Relaxed surfaces of ReZr8 (R-3)

Miller indices refer to the conventional cell with roughly a = 8.7 Å, c = 9.2 Å. A slab's termination, or an adsorbate's site, needn't be the most stable one. Unless it was free, the lattice is the bulk crystal's, which may come from another functional.

A (12-32) slab (10 Re and 80 Zr atoms), relaxed in r2SCAN:
90
Lattice="10.4712 0 0 1.1807 15.8046 0 0 0 27.0812" pbc="T T F"
Zr 8.92 4.835 8.015
Zr 9.561 12.793 8.055
Re 1.205 15.691 8.132
Zr 7.411 2.033 8.301
Zr 7.922 9.998 8.252
Zr 6.264 6.487 8.533
Zr 6.849 14.363 8.545
Zr 2.555 0.464 8.699
Zr 4.605 3.663 8.788
Zr 3.237 8.467 8.808
Zr 5.194 11.553 8.791
Zr 2.02 13.466 9.098
Zr 10.323 2.247 9.204
Zr 1.41 5.521 9.226
Zr 10.831 10.174 9.189
Zr 9.077 7.466 9.549
Zr 9.667 15.301 9.691
Re 7.115 4.225 9.898
Re 7.727 12.121 9.923
Zr 5.256 1.035 10.265
Zr 5.85 8.945 10.28
Zr 4.069 6.203 10.587
Zr 4.695 14.072 10.633
Zr 2.517 2.823 10.836
Zr 3.081 10.772 10.791
Zr 9.711 4.737 11.032
Zr 0.791 0.019 11.111
Zr 1.358 7.94 11.132
Zr 10.34 12.574 11.097
Zr 8.653 9.829 11.404
Zr 8.017 1.975 11.456
Zr 6.991 6.425 11.697
Zr 7.561 14.305 11.73
Zr 5.245 3.689 11.962
Zr 5.849 11.579 11.96
Re 3.258 0.52 12.335
Re 3.863 8.444 12.283
Zr 1.906 5.294 12.671
Zr 2.459 13.213 12.769
Zr 0.222 2.564 13.035
Zr 0.807 10.461 13.09
Zr 9.659 7.014 13.208
Zr 10.238 14.92 13.257
Zr 5.72 1.061 13.456
Zr 6.333 8.985 13.463
Zr 8.044 4.23 13.625
Zr 8.612 12.111 13.618
Zr 4.708 6.176 13.824
Zr 5.287 14.082 13.873
Zr 3.072 2.728 14.046
Zr 3.667 10.636 13.991
Zr 2.015 7.883 14.312
Zr 2.569 15.802 14.41
Re 10.507 4.772 14.746
Re 11.083 12.652 14.798
Zr 8.52 1.602 15.12
Zr 9.097 9.517 15.122
Zr 7.385 6.791 15.352
Zr 7.954 14.672 15.384
Zr 5.747 3.317 15.625
Zr 6.292 11.267 15.677
Zr 3.116 13.156 15.95
Zr 4.054 0.555 16.05
Zr 2.503 5.273 15.97
Zr 4.605 8.523 15.984
Zr 0.777 2.469 16.245
Zr 1.393 10.324 16.29
Zr 10.251 7.025 16.448
Zr 10.876 14.893 16.494
Zr 8.508 4.257 16.816
Zr 9.096 12.151 16.801
Re 6.65 1.067 17.183
Re 7.218 8.975 17.159
Zr 5.278 5.795 17.39
Zr 5.868 13.631 17.532
Zr 3.442 3.044 17.877
Zr 4.115 10.922 17.893
Zr 3.065 15.575 17.856
Zr 2.455 7.63 17.983
Zr 9.16 1.628 18.293
Zr 9.752 9.543 18.29
Zr 1.237 12.629 18.273
Zr 0.739 4.827 18.383
Zr 8.097 6.733 18.536
Zr 8.682 14.609 18.549
Zr 6.354 3.258 18.78
Zr 7.023 11.098 18.83
Re 3.27 5.405 18.95
Zr 5.385 8.303 19.026
Zr 4.844 0.457 19.066

A (22-43) slab (12 Re and 96 Zr atoms), relaxed in r2SCAN:
108
Lattice="14.5984 0 0 -3.4546 15.4676 0 0 0 25.6255" pbc="T T F"
Zr 11.724 4.174 7.699
Zr 9.261 8.847 7.721
Zr 10.015 11.993 7.743
Zr 11.097 1.055 7.809
Zr 7.998 1.867 7.812
Zr 8.735 4.947 7.764
Zr 6.222 9.604 7.816
Zr 6.985 12.667 7.766
Re 11.08 15.35 8.169
Zr 2.093 1.134 9.059
Zr 13.552 2.069 9.198
Zr 10.735 6.696 9.241
Zr 0.389 8.979 9.237
Zr 11.751 9.757 9.153
Re 9.887 2.998 9.312
Zr 7.242 7.111 9.313
Re 8.151 10.737 9.32
Zr -2.248 13.417 9.276
Zr 5.505 14.855 9.349
Zr 5.748 0.224 9.419
Zr 6.254 3.99 9.365
Zr -0.546 5.653 9.413
Zr 4.01 7.977 9.43
Zr 4.523 11.704 9.364
Zr 9.071 14.347 9.43
Zr 3.061 4.791 9.498
Zr 1.343 12.487 9.489
Zr 11.927 4.221 10.801
Zr 7.795 1.847 10.945
Zr 10.237 11.852 10.86
Zr 11.056 1.037 11.032
Zr 8.747 4.998 10.974
Re 5.058 5.974 10.972
Zr 9.378 8.738 10.971
Zr 6.078 9.56 10.952
Zr 6.982 12.685 10.97
Re 3.34 13.691 10.969
Zr 4.131 2.394 11.088
Zr 1.547 7.006 11.148
Zr 2.401 10.137 11.125
Zr 0.204 0.138 11.211
Zr 1.026 3.302 11.189
Zr -0.749 11.047 11.157
Zr -0.128 14.71 11.17
Zr -1.597 7.857 11.268
Zr 7.089 7.147 12.546
Zr 5.396 14.897 12.542
Zr 5.756 0.234 12.618
Zr 6.31 4.022 12.65
Zr 3.156 4.856 12.741
Zr 4.007 7.979 12.666
Zr 4.609 11.726 12.673
Zr 1.447 12.579 12.702
Re 2.176 1.264 12.834
Re 0.398 9.029 12.792
Zr -0.581 5.437 12.884
Zr -2.327 13.182 12.923
Zr 13.166 2.315 12.959
Zr 10.863 6.271 12.975
Zr 11.417 10.06 13.007
Zr 9.109 14.035 12.952
Zr 10.083 3.146 13.079
Zr 8.322 10.864 13.084
Zr 4.171 2.436 14.358
Zr 1.548 6.991 14.436
Zr 2.37 10.155 14.414
Zr 0.173 0.156 14.501
Zr 1.027 3.287 14.477
Zr -1.557 7.899 14.538
Zr -0.752 11.05 14.455
Zr -0.132 14.714 14.468
Zr 6.116 9.256 14.593
Zr 11.095 0.733 14.674
Zr 7.795 1.555 14.654
Re 12.114 4.319 14.654
Zr 8.425 5.295 14.651
Zr 9.378 8.446 14.681
Re 10.377 12.069 14.656
Zr 6.736 13.075 14.655
Zr 5.246 6.072 14.824
Zr 3.481 13.909 14.766
Zr -0.487 5.502 16.127
Zr -2.224 13.274 16.136
Zr 13.163 2.316 16.196
Zr 3.121 4.64 16.212
Zr 11.424 10.07 16.207
Zr 4.647 11.413 16.195
Zr 9.931 3.182 16.312
Zr 10.918 6.303 16.261
Re 7.286 7.296 16.314
Zr 8.213 10.906 16.276
Zr 1.368 12.344 16.349
Zr 9.195 14.057 16.261
Re 5.567 15.024 16.306
Zr 2.185 1.314 16.389
Zr 6.438 3.597 16.385
Zr 3.621 8.224 16.428
Zr 5.421 0.536 16.473
Zr 0.482 9.159 16.566
Re 2.638 10.411 17.457
Zr 10.951 0.689 17.809
Zr 9.175 8.426 17.814
Zr 6.075 9.238 17.817
Zr 7.911 1.446 17.905
Zr 8.438 5.346 17.861
Zr 5.449 6.119 17.927
Zr 6.733 13.094 17.86
Zr 3.703 13.768 17.883
